Relaxed point defects in CsAuSnSe3 (C2/m)

Each is one defect in a periodic cell, named by the atoms that it adds and removes. Nearby atoms may have rearranged, and its site needn't be the most stable one. Unless it was free, the lattice is the bulk crystal's, which may come from another functional.

One interstitial Sn atom (Au8Cs8Se24Sn9, charge +3, atomic moments summing to 0.7 μB), loosely relaxed in r2SCAN+rVV10:
49
Lattice="2.8724 7.816 -7.1071 2.8724 -7.816 -7.1071 -11.3702 0 -7.3092" pbc="T T T"
Sn -1.5 0.096 -16.952
Se -2.577 -2.139 -16.396
Se -2.604 2.317 -16.4
Se -6.192 -3.923 -16.28
Cs -5.709 -0.078 -16.207
Se 0.965 0.132 -16.172
Se -6.197 3.746 -16.245
Au -1.457 -2.241 -14.261
Au -1.359 2.408 -14.323
Cs -4.291 -3.985 -12.755
Cs 2.913 -0.12 -12.743
Cs -4.126 4.137 -12.552
Se -7.297 -6.268 -12.397
Se -7.258 6.058 -12.373
Se -7.822 -1.863 -12.26
Se -0.091 2.388 -12.271
Se -0.288 -2.312 -12.151
Se -3.378 0.507 -12.228
Se -8.002 1.558 -12.176
Sn -8.545 4.041 -11.682
Sn -8.557 -4.258 -11.638
Sn -5.94 -0.056 -11.464
Sn -0.863 0.072 -11.543
Sn 2.744 -4.028 -9.863
Sn 2.73 3.838 -9.833
Se -4.925 -2.014 -9.601
Se -5.547 2.104 -9.483
Se 1.676 -1.802 -9.364
Sn -3.617 0.275 -9.419
Se 1.881 1.467 -9.417
Se 1.616 -6.204 -9.262
Se 1.695 6.066 -9.254
Se -1.134 0.43 -8.958
Cs -1.343 -3.9 -8.82
Cs -8.561 -0.114 -8.658
Cs -1.369 4.15 -8.744
Au -4.323 2.129 -7.359
Au -4.224 -2.114 -7.281
Au 2.821 -6.261 -7.166
Au 2.7 -1.72 -7.199
Au 2.736 1.412 -7.181
Au 2.874 6.085 -7.148
Se 0.44 -4.071 -5.266
Cs -0.094 -0.117 -5.344
Se -6.697 0.093 -5.289
Se -3.11 2.213 -5.265
Se 0.44 3.888 -5.294
Se -3.229 -2.169 -5.086
Sn -4.257 0.078 -4.483

One interstitial Sn atom (Au8Cs8Se24Sn9, charge +1, atomic moments summing to 0.7 μB), relaxed in r2SCAN+rVV10:
49
Lattice="2.8724 7.816 -7.1071 2.8724 -7.816 -7.1071 -11.3702 0 -7.3092" pbc="T T T"
Se -4.884 1.365 -19.265
Sn -1.318 0.066 -17.067
Se -2.365 2.349 -16.648
Se -6.079 -3.777 -16.511
Se -2.52 -2.047 -16.409
Se -6.174 4.002 -16.272
Se 1.124 0.02 -16.225
Cs -5.45 0.101 -15.882
Au -8.222 -1.732 -14.444
Au -1.433 2.318 -14.405
Au -1.543 -2.182 -14.203
Cs -4.857 -5.096 -13.571
Cs 2.74 -0.006 -12.542
Cs -4.21 3.843 -12.54
Se -7.192 6.027 -12.482
Se -7.356 1.658 -12.43
Se -7.115 -1.905 -12.278
Se -0.435 2.244 -12.204
Se -0.458 -2.23 -12.044
Se -3.943 0.165 -11.857
Sn -8.44 3.904 -11.933
Sn -8.435 -4.065 -11.649
Sn -1.38 0.033 -11.394
Sn -4.471 -2.432 -11.334
Sn 2.827 -3.832 -9.901
Sn 2.776 4 -9.894
Cs -8.809 0.05 -9.422
Se 1.692 1.781 -9.357
Se 1.832 -6.095 -9.34
Se -5.605 2.513 -9.263
Se 1.675 6.201 -9.308
Se 1.795 -1.644 -9.142
Se -5.81 -2.046 -9.047
Sn -4.253 0.302 -8.997
Se -1.555 0.041 -8.851
Cs -1.253 -3.976 -8.791
Cs -1.367 4.01 -8.819
Au 2.874 1.641 -7.254
Au -4.228 -2.311 -7.21
Au -4.284 2.551 -7.177
Au 2.881 6.204 -7.209
Au 2.767 -6.279 -7.119
Cs 0.081 0.074 -5.613
Se -6.451 -0.323 -5.359
Se 0.578 -3.723 -5.301
Se 0.454 3.975 -5.35
Se -2.877 -2.215 -5.199
Se -3.013 2.214 -5.137
Sn -4.023 -0.041 -4.536

Se in place of one Cs atom (Au8Cs7Se25Sn8, charge +1), loosely relaxed in r2SCAN+rVV10:
48
Lattice="2.8724 7.816 -7.1071 2.8724 -7.816 -7.1071 -11.3702 0 -7.3092" pbc="T T T"
Se -4.874 -1.542 -19.021
Se -4.911 1.546 -19.002
Se -6.788 0.038 -17.791
Sn -1.594 0.002 -17.052
Se -2.485 -2.291 -16.463
Se -2.515 2.278 -16.442
Se 0.881 0.011 -16.288
Se -6.086 -4.161 -16.162
Se -6.079 4.211 -16.171
Au -8.142 -1.561 -14.503
Au -8.153 1.574 -14.498
Au -1.352 -2.303 -14.32
Au -1.342 2.289 -14.319
Cs 2.399 -0.098 -13.172
Cs -4.147 -3.87 -12.676
Cs -4.194 3.864 -12.731
Se -3.753 0.008 -12.428
Se -7.143 -1.751 -12.322
Se -7.197 1.75 -12.298
Se -0.229 2.219 -12.159
Se -0.297 -2.262 -12.13
Sn -8.461 -3.754 -11.583
Sn -1.323 -0.003 -11.597
Sn -8.473 3.79 -11.577
Sn -4.272 -0.001 -9.888
Sn 2.898 4.026 -9.754
Sn 2.883 -4.013 -9.737
Se 2.305 -1.509 -9.427
Se 2.366 1.506 -9.45
Se -5.356 -2.219 -9.31
Se -5.351 2.221 -9.318
Se 1.615 -6.07 -9.01
Cs -1.49 -3.909 -8.963
Se -1.811 -0.002 -9.049
Cs -1.515 3.903 -9.022
Se 1.613 6.055 -9.011
Cs -8.454 0.025 -8.831
Au -4.217 -2.285 -7.181
Au -4.205 2.281 -7.192
Au 2.663 -6.222 -6.826
Au 2.703 6.216 -6.846
Cs 0.027 0.007 -5.615
Se -6.75 0.01 -5.393
Se 0.507 -3.662 -5.181
Se 0.494 3.688 -5.168
Se -3.076 2.174 -5.057
Se -3.085 -2.179 -5.049
Sn -4.287 0.001 -4.58

Se in place of one Cs atom (Au8Cs7Se25Sn8, charge -1), loosely relaxed in r2SCAN+rVV10:
48
Lattice="2.8724 7.816 -7.1071 2.8724 -7.816 -7.1071 -11.3702 0 -7.3092" pbc="T T T"
Se -6.679 -1.206 -17.745
Sn -1.537 -0.022 -17.002
Se -2.47 2.271 -16.48
Se -2.406 -2.324 -16.377
Se -6.076 3.827 -16.265
Se -6.245 -4.512 -16.217
Se 0.934 0.028 -16.179
Au -8.258 -1.452 -14.417
Au -8.497 1.715 -14.401
Au -1.388 2.329 -14.315
Au -8.428 6.205 -14.323
Au -1.263 -2.273 -14.238
Cs -4.444 -3.623 -13.1
Cs 2.689 0.263 -12.911
Cs -4.302 3.86 -12.724
Se -7.208 -5.996 -12.383
Se -3.742 0.04 -12.391
Se -7.335 1.935 -12.299
Se -7.192 6.242 -12.248
Se -0.114 -2.091 -12.109
Se -7.467 -1.53 -12.139
Se -0.317 2.331 -12.139
Sn -8.4 -3.871 -11.688
Sn -1.304 0.075 -11.56
Sn -8.563 4.121 -11.545
Sn -4.296 0.003 -9.862
Sn 2.766 -4.089 -9.813
Sn 2.852 3.872 -9.741
Se 2.383 -1.525 -9.403
Se -5.328 -2.247 -9.296
Se -5.46 2.177 -9.284
Se 1.638 1.726 -9.187
Cs -1.639 -3.87 -9.128
Se 1.765 6.095 -9.127
Se 1.358 -6.032 -9.033
Se -1.843 0.045 -9.02
Cs -8.415 -0.206 -8.787
Cs -1.346 3.962 -8.797
Au -4.283 2.308 -7.174
Au 2.831 -6.1 -7.089
Au -4.22 -2.251 -7.139
Cs 0.128 -0.076 -5.269
Se -6.641 -0.024 -5.32
Se 0.508 -3.87 -5.183
Se 0.435 3.609 -5.235
Se -3.093 2.246 -5.073
Se -3.042 -2.124 -5.027
Sn -4.211 0.05 -4.476

Se in place of one Cs atom (Au8Cs7Se25Sn8, charge -3), loosely relaxed in r2SCAN+rVV10:
48
Lattice="2.8724 7.816 -7.1071 2.8724 -7.816 -7.1071 -11.3702 0 -7.3092" pbc="T T T"
Sn -1.522 -0.001 -17.026
Se -2.342 2.349 -16.532
Se -2.523 -2.225 -16.355
Se -6.141 4.598 -16.35
Se -6.165 -3.876 -16.207
Se 0.961 -0.037 -16.213
Se -5.636 0.446 -15.62
Au -7.851 1.478 -15.64
Au -7.449 -1.243 -15.292
Au -1.308 2.313 -14.333
Au -1.333 -2.261 -14.237
Cs -4.684 3.347 -13.345
Cs -4.433 -3.842 -12.874
Se -7.403 -1.757 -12.567
Se -3.709 -0.101 -12.449
Se -7.689 1.649 -12.339
Se -7.314 6.034 -12.266
Se -7.452 -6.069 -12.19
Se -0.199 2.189 -12.187
Se -0.121 -2.181 -12.13
Sn -8.519 -3.79 -11.712
Sn -8.518 3.867 -11.677
Cs 3.381 -0.067 -11.553
Sn -1.274 -0.012 -11.552
Sn -4.312 -0.027 -9.941
Sn 2.738 -4.009 -9.673
Sn 2.76 3.776 -9.542
Se -5.332 2.241 -9.39
Se 1.831 -6.345 -9.257
Se -5.494 -2.173 -9.294
Cs -1.661 4.022 -9.19
Se 1.497 5.949 -9.071
Se -1.892 -0.023 -9.022
Cs -8.495 0.262 -9.006
Cs -1.375 -4.041 -8.875
Se 1.106 1.864 -8.826
Se 1.567 -2.012 -8.732
Au -4.271 -2.285 -7.201
Au -4.239 2.297 -7.223
Au 2.828 -6.258 -7.035
Au 2.797 6.119 -7.028
Cs 0.441 -0.073 -5.672
Se -6.666 -0.108 -5.357
Se -2.978 -2.13 -5.155
Se -3.097 2.185 -5.087
Se 0.361 4.056 -5.095
Se 0.343 -4.137 -5.023
Sn -4.218 -0.016 -4.523

Se in place of one Cs atom (Au8Cs7Se25Sn8, charge -2, atomic moments summing to 0.7 μB), loosely relaxed in r2SCAN+rVV10:
48
Lattice="2.8724 7.816 -7.1071 2.8724 -7.816 -7.1071 -11.3702 0 -7.3092" pbc="T T T"
Sn -1.498 0.004 -17.018
Se -2.367 2.337 -16.53
Se -6.149 4.462 -16.426
Se -2.513 -2.213 -16.346
Se -6.112 -3.92 -16.227
Se 0.978 -0.021 -16.213
Se -5.609 0.339 -15.624
Au -7.78 1.485 -15.606
Au -7.37 -1.26 -15.026
Au -1.323 2.314 -14.34
Au -1.329 -2.256 -14.226
Cs -4.616 3.468 -13.288
Cs -4.411 -3.845 -12.826
Se -7.5 -1.723 -12.503
Se -3.729 -0.081 -12.425
Se -7.65 1.654 -12.384
Se -7.324 6.032 -12.3
Se -7.483 -6.13 -12.185
Se -0.223 2.198 -12.191
Se -0.139 -2.18 -12.104
Sn -8.596 -3.875 -11.815
Sn -8.504 3.858 -11.7
Cs 3.259 -0.104 -11.605
Sn -1.289 -0.003 -11.56
Sn -4.315 0.003 -9.909
Sn 2.787 -4.02 -9.668
Sn 2.718 3.829 -9.636
Se -5.345 2.259 -9.37
Se 1.829 -6.329 -9.267
Se -5.504 -2.159 -9.327
Cs -1.656 4.029 -9.173
Se 1.516 6.006 -9.13
Se -1.878 -0.005 -9.026
Cs -8.496 0.209 -9.007
Cs -1.363 -4.019 -8.862
Se 1.215 1.889 -8.844
Se 1.68 -2.026 -8.635
Au -4.293 -2.275 -7.226
Au -4.235 2.313 -7.211
Au 2.797 6.118 -7.069
Au 2.815 -6.311 -7.044
Cs 0.325 0.03 -5.64
Se -6.668 -0.082 -5.353
Se -3.003 -2.128 -5.181
Se 0.277 -4.162 -5.109
Se -3.082 2.193 -5.084
Se 0.368 4.045 -5.098
Sn -4.217 -0.004 -4.529

Se in place of one Au atom (Au7Cs8Se25Sn8, charge +1), relaxed in r2SCAN+rVV10:
48
Lattice="2.8724 7.816 -7.1071 2.8724 -7.816 -7.1071 -11.3702 0 -7.3092" pbc="T T T"
Sn -1.466 -0.009 -17.064
Se -2.623 2.197 -16.602
Se -2.538 -2.22 -16.457
Se -6.158 3.85 -16.374
Se -6.047 -3.953 -16.246
Se 0.952 0.027 -16.157
Cs -5.602 -0.006 -16.043
Au -1.49 2.299 -14.45
Au -8.476 -1.593 -14.408
Au -8.488 5.967 -14.421
Au -1.376 -2.269 -14.335
Se -7.199 -5.802 -12.722
Cs -4.098 -3.815 -12.625
Cs 2.662 -0.039 -12.562
Cs -4.196 3.87 -12.618
Se -3.816 0.015 -12.414
Se -7.3 -1.674 -12.296
Se -7.314 1.698 -12.329
Se -0.331 2.25 -12.32
Se -7.26 6.065 -12.319
Se -0.277 -2.219 -12.181
Sn -8.528 -3.806 -11.788
Sn -1.353 0.02 -11.666
Sn -8.382 3.886 -11.689
Sn -4.276 -0.001 -9.852
Sn 2.748 3.874 -9.855
Sn 2.906 -3.814 -9.746
Se -5.341 -2.241 -9.31
Se 1.721 -1.666 -9.21
Se 1.631 1.709 -9.223
Se -5.312 2.228 -9.232
Se 1.651 6.058 -9.209
Se -1.813 0.039 -9.107
Cs -8.291 -0.049 -8.968
Se 1.587 -5.85 -8.885
Cs -1.493 -3.796 -8.873
Cs -1.447 3.906 -8.922
Au -4.236 -2.279 -7.158
Se 2.865 -6.915 -7.114
Au 2.845 1.66 -7.122
Au -4.146 2.287 -7.107
Cs -0.02 0.01 -5.467
Se -6.584 -0.013 -5.364
Se 0.425 -3.95 -5.297
Se 0.522 3.872 -5.163
Se -3.063 -2.196 -5.043
Se -3.027 2.218 -4.948
Sn -4.166 0.006 -4.459

Se in place of one Au atom (Au7Cs8Se25Sn8, charge -1), relaxed in r2SCAN+rVV10:
48
Lattice="2.8724 7.816 -7.1071 2.8724 -7.816 -7.1071 -11.3702 0 -7.3092" pbc="T T T"
Sn -1.455 0.02 -17.017
Se -6.158 -3.965 -16.363
Se -2.549 -2.197 -16.436
Se -2.495 2.243 -16.381
Se 1 0.017 -16.198
Se -6.122 3.958 -16.22
Cs -5.665 -0.016 -16.062
Se -8.493 -6.142 -14.406
Au -8.49 6.233 -14.429
Au -1.387 -2.281 -14.313
Au -1.318 2.308 -14.274
Cs -4.312 -3.933 -12.71
Cs -4.293 3.904 -12.728
Cs 2.972 0.05 -12.559
Se -3.738 -0.009 -12.452
Se -7.364 -1.754 -12.289
Se -7.359 1.681 -12.294
Se -7.311 6.125 -12.311
Se -0.217 -2.211 -12.193
Se -7.261 -6.184 -12.086
Se -0.18 2.218 -12.14
Sn -8.448 3.928 -11.78
Sn -8.396 -4.001 -11.665
Sn -1.293 0.005 -11.605
Sn 2.764 -3.994 -9.876
Sn -4.333 0.005 -9.923
Sn 2.817 3.926 -9.754
Se 1.63 -6.17 -9.418
Se -5.43 2.229 -9.403
Se -5.434 -2.194 -9.318
Se 1.745 -1.741 -9.254
Se 1.72 1.686 -9.227
Se 1.693 6.131 -9.234
Se -1.888 0.002 -9.076
Cs -8.593 0.064 -8.961
Cs -1.311 -3.921 -8.813
Cs -1.334 3.919 -8.806
Au -4.294 2.303 -7.268
Au -4.25 -2.277 -7.206
Au 2.876 -1.721 -7.117
Au 2.866 1.594 -7.106
Cs 0.039 -0.026 -5.46
Se -6.623 0.003 -5.333
Se 0.493 3.956 -5.32
Se 0.526 -3.98 -5.173
Se -3.115 2.232 -5.161
Se -3.084 -2.204 -5.085
Sn -4.169 0.019 -4.515

Se in place of one Au atom (Au7Cs8Se25Sn8, charge -3), loosely relaxed in r2SCAN+rVV10:
48
Lattice="2.8724 7.816 -7.1071 2.8724 -7.816 -7.1071 -11.3702 0 -7.3092" pbc="T T T"
Sn -1.41 0.077 -17.084
Se -2.551 -2.119 -16.434
Se -6.145 -4.034 -16.346
Se 1.025 -0.058 -16.35
Se -2.478 2.271 -16.346
Se -6.155 3.914 -16.224
Cs -5.644 0.058 -16.097
Au -8.458 -1.717 -14.414
Se -8.293 -6.185 -14.251
Au -1.401 -2.26 -14.308
Au -8.52 6.23 -14.304
Au -1.363 2.321 -14.213
Cs -4.411 4.019 -12.892
Cs 2.834 0.194 -12.732
Cs -4.225 -3.865 -12.618
Se -3.801 -0.059 -12.377
Se -7.323 -1.9 -12.289
Se -7.422 1.633 -12.312
Se -7.394 6.133 -12.161
Se -6.818 -6.235 -12.116
Se -0.305 -2.284 -12.142
Sn -8.54 -4.25 -11.95
Se -0.316 2.225 -12.043
Sn -8.482 3.895 -11.777
Sn -1.336 -0.037 -11.557
Sn 2.764 -3.988 -9.819
Sn -4.349 0.016 -9.837
Sn 2.835 3.987 -9.771
Se -5.4 2.283 -9.424
Se 1.62 -6.13 -9.264
Se 1.797 -1.698 -9.264
Se 1.696 1.744 -9.276
Se -5.429 -2.161 -9.099
Se 1.678 6.148 -9.114
Cs -8.588 -0.054 -9.016
Se -1.896 -0.024 -9.017
Cs -1.319 -4.022 -8.865
Cs -1.358 3.977 -8.852
Au -4.263 2.318 -7.271
Au 2.843 1.592 -7.155
Au -4.002 -2.337 -7.118
Se -6.995 0.22 -5.419
Cs 0.121 0.101 -5.349
Se 0.435 3.93 -5.274
Se 0.181 -3.685 -5.233
Se -2.493 -2.264 -5.192
Se -3.068 2.137 -5.181
Sn -4.268 -0.222 -4.884

Se in place of one Au atom (Au7Cs8Se25Sn8, charge -2, atomic moments summing to 0.7 μB), relaxed in r2SCAN+rVV10:
48
Lattice="2.8724 7.816 -7.1071 2.8724 -7.816 -7.1071 -11.3702 0 -7.3092" pbc="T T T"
Sn -1.408 0.065 -17.046
Se -2.542 -2.136 -16.445
Se -2.416 2.296 -16.353
Se -6.109 3.82 -16.407
Se -6.164 -3.981 -16.338
Se 1.042 -0.045 -16.282
Cs -5.634 0.01 -16.091
Au -8.481 6.17 -14.356
Au -1.403 -2.249 -14.313
Se -8.355 -6.118 -14.2
Au -1.322 2.312 -14.209
Cs -4.395 3.929 -12.883
Cs 2.824 0.111 -12.707
Cs -4.229 -3.889 -12.63
Se -7.35 -1.904 -12.351
Se -3.805 -0.048 -12.382
Se -7.419 1.609 -12.292
Se -0.294 -2.249 -12.159
Se -7.368 6.094 -12.214
Sn -8.497 -4.238 -12.052
Se -6.866 -6.271 -12.04
Se -0.291 2.212 -12.032
Sn -8.475 3.869 -11.762
Sn -1.35 -0.027 -11.549
Sn 2.748 -3.937 -9.827
Sn -4.368 0.028 -9.844
Sn 2.84 3.956 -9.835
Se -5.42 2.286 -9.388
Se 1.763 -1.651 -9.311
Se 1.581 -6.048 -9.195
Se -5.498 -2.135 -9.151
Se 1.684 1.753 -9.249
Se 1.759 6.165 -9.184
Se -1.918 -0.022 -9.016
Cs -1.359 -3.939 -8.861
Cs -8.602 0.011 -8.935
Cs -1.333 3.972 -8.829
Au -4.254 2.323 -7.255
Au 2.887 -1.664 -7.162
Au -4.134 -2.277 -7.133
Au 2.85 1.597 -7.139
Se -6.791 0.109 -5.378
Se 0.252 -3.804 -5.283
Cs 0.116 0.049 -5.348
Se 0.447 3.897 -5.271
Se -2.719 -2.23 -5.156
Se -3.049 2.171 -5.166
Sn -4.195 -0.116 -4.71

Se in place of one Sn atom (Au8Cs8Se25Sn7, charge +2), loosely relaxed in r2SCAN+rVV10:
48
Lattice="2.8724 7.816 -7.1071 2.8724 -7.816 -7.1071 -11.3702 0 -7.3092" pbc="T T T"
Se -1.702 0.556 -17.169
Se -6.104 -3.925 -16.262
Se -6.088 3.905 -16.25
Cs -5.71 -0.036 -16.201
Se 0.395 0.058 -16.122
Au -1.316 -2.776 -14.549
Au -1.227 2.69 -14.455
Au -8.474 -1.643 -14.416
Au -8.441 1.591 -14.364
Au -8.41 -6.226 -14.279
Au -8.468 6.142 -14.349
Cs -4.386 -3.723 -13.036
Cs -4.348 3.865 -13.037
Cs 2.908 -0.017 -12.572
Se -3.825 0.086 -12.523
Se -0.251 -2.168 -12.446
Se -7.345 -1.69 -12.274
Se -0.214 2.268 -12.294
Se -7.248 -6.138 -12.154
Se -7.297 1.691 -12.224
Se -7.279 6.081 -12.236
Sn -1.317 0.043 -11.85
Sn -8.389 -3.917 -11.668
Sn -8.431 3.893 -11.694
Sn -4.183 0.017 -9.979
Sn 2.826 -3.958 -9.762
Sn 2.839 3.878 -9.776
Se -4.898 -4.826 -9.611
Se -5.106 4.284 -9.542
Se 1.792 -1.693 -9.268
Cs -8.852 -0.016 -9.24
Se -1.756 0.013 -9.248
Se 1.823 1.622 -9.214
Se 1.726 6.086 -9.161
Se 1.756 -6.164 -9.073
Se -5.616 -1.898 -9.116
Se -5.615 2.026 -8.935
Cs -1.173 -3.772 -8.812
Cs -1.169 3.756 -8.764
Au -4.386 -2.046 -7.038
Au -4.243 2.084 -6.942
Cs -0.038 -0.092 -5.498
Se 0.534 -3.95 -5.203
Se -6.708 0.23 -5.225
Se 0.487 3.825 -5.197
Se -3.277 -2.187 -4.896
Se -3 2.167 -4.876
Sn -4.262 0.054 -4.315

Se in place of one Sn atom (Au8Cs8Se25Sn7, charge +1, atomic moments summing to 0.7 μB), loosely relaxed in r2SCAN+rVV10:
48
Lattice="2.8724 7.816 -7.1071 2.8724 -7.816 -7.1071 -11.3702 0 -7.3092" pbc="T T T"
Se -1.513 0.425 -17.139
Se -6.154 -3.88 -16.287
Se 0.626 -0.071 -16.185
Se -6.13 3.94 -16.248
Cs -5.554 -0.028 -16.104
Au -1.204 2.567 -14.466
Au -1.298 -2.544 -14.443
Au -8.463 -1.618 -14.411
Au -8.437 1.607 -14.37
Au -8.519 6.191 -14.361
Au -8.463 -6.192 -14.323
Cs -4.385 -3.819 -13.027
Cs -4.319 3.797 -12.846
Se -3.825 -0.065 -12.48
Cs 2.905 0.026 -12.497
Se -0.149 -2.151 -12.343
Se -7.345 -1.678 -12.262
Se -0.285 2.192 -12.259
Se -7.31 6.117 -12.263
Se -7.304 -6.102 -12.194
Se -7.314 1.707 -12.226
Sn -8.43 -3.891 -11.672
Sn -1.373 -0.034 -11.723
Sn -8.435 3.918 -11.704
Sn -4.365 -0.042 -9.896
Sn 2.784 -3.926 -9.795
Sn 2.794 3.903 -9.761
Se -4.819 -4.832 -9.628
Se -5.293 4.794 -9.409
Se 1.766 -1.67 -9.238
Se -1.863 -0.054 -9.173
Se 1.779 1.652 -9.192
Se 1.675 6.115 -9.168
Se 1.751 -6.159 -9.145
Se -5.628 -2.278 -9.099
Cs -8.748 0.014 -9.143
Se -5.576 2.31 -9.1
Cs -1.203 -3.798 -8.926
Cs -1.317 3.763 -8.884
Au -4.326 -2.209 -7.064
Au -4.262 2.225 -7.078
Cs 0.009 -0.029 -5.524
Se 0.494 -3.91 -5.19
Se -6.661 -0.069 -5.217
Se 0.49 3.868 -5.22
Se -3.059 -2.19 -5.004
Se -3.039 2.169 -4.997
Sn -4.175 -0.01 -4.432

Cs in place of one Se atom (Au8Cs9Se23Sn8, charge +1), relaxed in r2SCAN+rVV10:
48
Lattice="2.8724 7.816 -7.1071 2.8724 -7.816 -7.1071 -11.3702 0 -7.3092" pbc="T T T"
Sn -1.39 -0.113 -16.86
Se -6.168 3.431 -16.653
Se -2.672 2.062 -16.58
Se -6.13 -3.712 -16.447
Se -2.461 -2.321 -16.261
Se 1.05 0.117 -16.004
Cs -5.542 -0.13 -15.725
Au -8.377 -1.908 -14.403
Au -1.573 2.311 -14.42
Au -8.339 6.269 -14.316
Au -1.351 -2.251 -14.12
Cs -5.677 -6.18 -13.962
Se -6.955 -2.444 -12.503
Cs 2.74 0.051 -12.513
Se -7.436 1.802 -12.493
Cs -4.272 3.786 -12.528
Se -3.924 -0.032 -12.284
Se -0.467 2.346 -12.264
Sn -8.707 -4.311 -12.156
Se -7.159 6.206 -12.219
Se -0.261 -2.06 -11.969
Sn -8.475 4.039 -11.856
Cs -3.624 -3.676 -11.774
Sn -1.46 0.131 -11.525
Cs -8.886 -0.632 -10.074
Sn 2.768 -3.819 -9.882
Sn 2.721 3.945 -9.877
Sn -4.485 -0.025 -9.733
Se 1.504 1.774 -9.37
Se 1.919 -6.175 -9.326
Se -5.734 2.105 -9.204
Se 1.679 -1.652 -9.113
Se -5.571 -2.215 -9.048
Se -2.021 0.131 -8.988
Se 1.734 6.136 -9.026
Cs -1.457 4.05 -8.824
Cs -1.223 -3.914 -8.466
Au 2.764 1.745 -7.295
Au -4.475 2.293 -7.124
Au 2.402 -5.789 -6.955
Au -4.241 -2.242 -7.018
Cs -0.173 0.35 -5.856
Se 0.426 4.115 -5.328
Se 0.305 -3.255 -5.226
Se -6.462 -0.36 -5.129
Se -2.909 -2.079 -4.99
Se -3.224 2.343 -5.039
Sn -4.068 0.057 -4.31

Cs in place of one Se atom (Au8Cs9Se23Sn8, charge +3), relaxed in r2SCAN+rVV10:
48
Lattice="2.8724 7.816 -7.1071 2.8724 -7.816 -7.1071 -11.3702 0 -7.3092" pbc="T T T"
Se -2.304 -2.163 -16.573
Se -2.284 2.172 -16.606
Se -6.173 -3.914 -16.447
Se -6.185 3.912 -16.435
Cs -5.588 0.007 -16.223
Sn -1.151 0.005 -16.002
Se 1.366 0.011 -15.622
Au -1.366 -2.276 -14.307
Au -1.364 2.303 -14.333
Cs -4.349 -3.627 -12.743
Cs -4.337 3.625 -12.666
Se -7.328 -6.096 -12.39
Se -7.341 -1.677 -12.413
Cs 3.008 0.005 -12.387
Se -7.331 1.68 -12.421
Se -7.374 6.123 -12.408
Se -3.876 0.002 -12.277
Se -0.341 -2.221 -12.118
Se -0.346 2.234 -12.139
Sn -8.456 -3.879 -11.855
Sn -8.448 3.882 -11.865
Sn -1.422 0.008 -11.484
Sn 2.78 -3.83 -10.024
Sn 2.768 3.83 -10.018
Sn -4.416 -0.007 -9.736
Cs -8.796 0.008 -9.559
Se 1.95 6.231 -9.482
Se 1.905 -6.186 -9.418
Se 1.681 -1.667 -9.322
Se 1.647 1.681 -9.307
Se -5.583 -2.162 -9.076
Se -5.579 2.145 -9.065
Se -1.96 0.014 -8.956
Cs -1.356 -3.817 -8.704
Cs -1.366 3.841 -8.681
Au 2.904 -6.239 -7.21
Au 2.917 -1.627 -7.249
Au 2.902 1.624 -7.244
Au 2.873 6.267 -7.238
Au -4.383 -2.236 -6.958
Au -4.364 2.196 -6.956
Cs -7.009 0 -5.847
Cs 0.081 -0.003 -5.825
Se 0.484 -3.96 -5.42
Se 0.491 3.936 -5.424
Se -3.307 -2.319 -4.812
Se -3.273 2.295 -4.817
Sn -3.076 -0.013 -3.645

Cs in place of one Se atom (Au8Cs9Se23Sn8, charge -1), relaxed in r2SCAN+rVV10:
48
Lattice="2.8724 7.816 -7.1071 2.8724 -7.816 -7.1071 -11.3702 0 -7.3092" pbc="T T T"
Sn -1.514 -0.056 -17.358
Se -6.1 -4.021 -16.307
Se -2.597 2.148 -16.315
Se -6.073 4.041 -16.267
Se -2.599 -2.202 -16.227
Se 0.916 -0.024 -16.242
Cs -5.498 -0.007 -15.983
Au -8.401 1.647 -14.451
Au -8.384 -1.636 -14.441
Au -8.45 -6.19 -14.346
Au -8.39 6.217 -14.315
Au -1.393 -2.276 -14.159
Au -1.424 2.245 -14.225
Cs 2.636 -0.022 -12.847
Se -7.14 -1.744 -12.361
Se -7.157 1.77 -12.376
Cs -4.05 -3.798 -12.29
Se -3.808 -0.015 -12.314
Cs -4.062 3.787 -12.339
Se -7.274 -6.096 -12.228
Se -7.204 6.109 -12.197
Se -0.318 2.261 -12.064
Se -0.303 -2.272 -11.993
Sn -8.348 -3.871 -11.682
Sn -8.374 3.906 -11.727
Sn -1.328 -0.002 -11.533
Cs -9.332 0.013 -10.14
Sn 2.812 -3.948 -9.804
Sn -4.375 -0.005 -9.779
Sn 2.834 3.961 -9.772
Se 1.785 -1.697 -9.233
Se 1.772 1.716 -9.246
Se -5.411 2.232 -9.173
Se 1.68 -6.117 -9.125
Se -5.418 -2.233 -9.13
Se 1.697 6.124 -9.07
Se -1.923 0.01 -9.002
Cs -1.412 -4.098 -8.785
Cs -1.417 4.071 -8.821
Au -4.154 2.332 -7.076
Au -4.147 -2.318 -7.042
Cs -7.436 0.03 -6.962
Cs -0.208 0.012 -5.998
Se 0.573 -3.744 -5.192
Se 0.535 3.776 -5.226
Se -2.854 -2.174 -4.988
Se -2.854 2.218 -5.021
Sn -4.373 0.021 -4.693
